Relaxed crystal structures

Ca15Ag16Zn(PO4)16 (P1), relaxed in r2SCAN:
{"group": "P1", "cell": {"a": 10.971, "b": 9.083, "c": 13.779, "alpha": 90.49, "beta": 89.51, "gamma": 89.73}, "sites": [["Zn", "1a", 0.0173, 0.0386, 1.012], ["Ca", "1a", 0.012, 0.9539, 0.2445], ["Ca", "1a", -0.0154, 0.0404, 0.499], ["Ca", "1a", 0.0101, 0.9611, 0.7513], ["Ca", "1a", 0.4914, 0.0496, 0.9982], ["Ca", "1a", 0.5167, 0.9584, 0.247], ["Ca", "1a", 0.4847, 0.0427, 0.4984], ["Ca", "1a", 0.5114, 0.9605, 0.7493], ["Ca", "1a", 0.2456, 0.4624, 0.0028], ["Ca", "1a", 0.264, 0.5408, 0.2535], ["Ca", "1a", 0.2372, 0.4552, 0.5023], ["Ca", "1a", 0.2547, 0.5469, 0.7541], ["Ca", "1a", 0.7356, 0.4673, -0.0025], ["Ca", "1a", 0.7678, 0.542, 0.2514], ["Ca", "1a", 0.7352, 0.4556, 0.5013], ["Ca", "1a", 0.7623, 0.5437, 0.7518], ["Ag", "1a", 0.0045, 0.3184, 0.1558], ["Ag", "1a", -0.0019, 0.6788, 0.4126], ["Ag", "1a", -0.0014, 0.3228, 0.6537], ["Ag", "1a", -0.0065, 0.6794, 0.9138], ["Ag", "1a", 0.5104, 0.3198, 0.1622], ["Ag", "1a", 0.4975, 0.6808, 0.4124], ["Ag", "1a", 0.5008, 0.3209, 0.6617], ["Ag", "1a", 0.4952, 0.6859, 0.9116], ["Ag", "1a", 0.2553, 0.8187, 0.0915], ["Ag", "1a", 0.2523, 0.1782, 0.3393], ["Ag", "1a", 0.2444, 0.8207, 0.5891], ["Ag", "1a", 0.2532, 0.1835, 0.8366], ["Ag", "1a", 0.7535, 0.8201, 0.0832], ["Ag", "1a", 0.7551, 0.1788, 0.3373], ["Ag", "1a", 0.7443, 0.8196, 0.5859], ["Ag", "1a", 0.7575, 0.1795, 0.8372], ["P", "1a", -0.0046, 0.651, 0.1349], ["P", "1a", 0.0095, 0.3439, 0.3823], ["P", "1a", -0.0109, 0.6551, 0.6344], ["P", "1a", 0.0061, 0.3325, 0.8814], ["P", "1a", 0.4957, 0.6538, 0.137], ["P", "1a", 0.5099, 0.3466, 0.3832], ["P", "1a", 0.4877, 0.655, 0.6358], ["P", "1a", 0.5049, 0.3506, 0.8837], ["P", "1a", 0.2604, 0.1561, 0.1157], ["P", "1a", 0.2412, 0.8462, 0.3642], ["P", "1a", 0.2571, 0.1536, 0.6152], ["P", "1a", 0.2342, 0.8536, 0.8723], ["P", "1a", 0.7637, 0.1554, 0.107], ["P", "1a", 0.7426, 0.8465, 0.3632], ["P", "1a", 0.7555, 0.1531, 0.6151], ["P", "1a", 0.7416, 0.8484, 0.8622], ["O", "1a", -0.0339, 0.6951, 0.2405], ["O", "1a", 0.0107, 0.7924, 0.0746], ["O", "1a", 0.036, 0.2927, 0.4861], ["O", "1a", 0.0074, 0.2076, 0.3142], ["O", "1a", -0.0381, 0.7009, 0.7398], ["O", "1a", -0.0071, 0.7933, 0.5696], ["O", "1a", 0.0189, 0.2558, 0.9802], ["O", "1a", 0.0135, 0.2139, 0.8009], ["O", "1a", 0.4688, 0.704, 0.2415], ["O", "1a", 0.504, 0.7908, 0.0712], ["O", "1a", 0.5361, 0.2974, 0.4872], ["O", "1a", 0.5065, 0.209, 0.316], ["O", "1a", 0.4597, 0.708, 0.7399], ["O", "1a", 0.4919, 0.791, 0.5687], ["O", "1a", 0.5222, 0.3074, 0.9898], ["O", "1a", 0.5056, 0.2091, 0.8203], ["O", "1a", 0.2808, 0.2077, 0.0117], ["O", "1a", 0.2554, 0.2907, 0.1846], ["O", "1a", 0.2156, 0.796, 0.2595], ["O", "1a", 0.2488, 0.7082, 0.4292], ["O", "1a", 0.2874, 0.1994, 0.5105], ["O", "1a", 0.2486, 0.2945, 0.6788], ["O", "1a", 0.2054, 0.8078, 0.7675], ["O", "1a", 0.2464, 0.7126, 0.9339], ["O", "1a", 0.7622, 0.2198, 0.0061], ["O", "1a", 0.771, 0.2821, 0.1831], ["O", "1a", 0.7185, 0.799, 0.2579], ["O", "1a", 0.7504, 0.7079, 0.4276], ["O", "1a", 0.7847, 0.2002, 0.5106], ["O", "1a", 0.7471, 0.293, 0.68], ["O", "1a", 0.7132, 0.8015, 0.7574], ["O", "1a", 0.7548, 0.7064, 0.9235], ["O", "1a", 0.1396, 0.0675, 0.125], ["O", "1a", 0.1323, 0.9459, 0.3939], ["O", "1a", 0.1375, 0.0648, 0.6221], ["O", "1a", 0.1234, 0.9502, 0.9063], ["O", "1a", 0.3679, 0.0529, 0.1417], ["O", "1a", 0.361, 0.9346, 0.3722], ["O", "1a", 0.3642, 0.054, 0.6473], ["O", "1a", 0.3532, 0.9436, 0.8791], ["O", "1a", 0.6466, 0.0644, 0.126], ["O", "1a", 0.6342, 0.9462, 0.3946], ["O", "1a", 0.6341, 0.0675, 0.6228], ["O", "1a", 0.6293, 0.9394, 0.8966], ["O", "1a", 0.8779, 0.0516, 0.1164], ["O", "1a", 0.8627, 0.9348, 0.3715], ["O", "1a", 0.8614, 0.0511, 0.6457], ["O", "1a", 0.858, 0.941, 0.872], ["O", "1a", 0.1127, 0.5559, 0.1263], ["O", "1a", 0.1148, 0.4495, 0.3557], ["O", "1a", 0.1125, 0.5724, 0.6249], ["O", "1a", 0.113, 0.4433, 0.8702], ["O", "1a", 0.3876, 0.5547, 0.1072], ["O", "1a", 0.3878, 0.4313, 0.3757], ["O", "1a", 0.3818, 0.5512, 0.6078], ["O", "1a", 0.3832, 0.4347, 0.8698], ["O", "1a", 0.6153, 0.5634, 0.128], ["O", "1a", 0.6158, 0.4498, 0.3539], ["O", "1a", 0.6099, 0.5698, 0.6269], ["O", "1a", 0.6111, 0.4537, 0.8556], ["O", "1a", 0.8859, 0.5584, 0.0998], ["O", "1a", 0.887, 0.4281, 0.3756], ["O", "1a", 0.8844, 0.5513, 0.6034], ["O", "1a", 0.886, 0.4212, 0.8735]]}
